Relaxed crystal structures

LiLuPtSn (F-43m), relaxed in PBE:
{"group": "F-43m", "cell": {"a": 6.658}, "sites": [["Lu", "4b", 0.5, 0.5, 0.5], ["Pt", "4c", 0.25, 0.25, 0.25], ["Li", "4d", 0.75, 0.75, 0.75], ["Sn", "4a", 0, 0, 0]]}

ScNbPt2Sn2 (I-42d), relaxed in PBE:
{"group": "I-42d", "cell": {"a": 6.323, "c": 12.704}, "sites": [["Sc", "4a", 0, 0, 0], ["Nb", "4b", 0, 0, 0.5], ["Pt", "8d", 0.2662, 0.25, 0.125], ["Sn", "8c", 0, 0, 0.2453]]}

ScNbNi2Sn2 (I-42d), relaxed in PBE:
{"group": "I-42d", "cell": {"a": 6.058, "c": 12.146}, "sites": [["Sc", "4a", 0, 0, 0], ["Nb", "4b", 0, 0, 0.5], ["Ni", "8d", 0.2668, 0.25, 0.125], ["Sn", "8c", 0, 0, 0.2473]]}

MgZrAu2Sn2 (I-42d), relaxed in PBE:
{"group": "I-42d", "cell": {"a": 6.497, "c": 13.082}, "sites": [["Mg", "4a", 0, 0, 0], ["Zr", "4b", 0, 0, 0.5], ["Au", "8d", 0.2531, 0.25, 0.125], ["Sn", "8c", 0, 0, 0.2474]]}
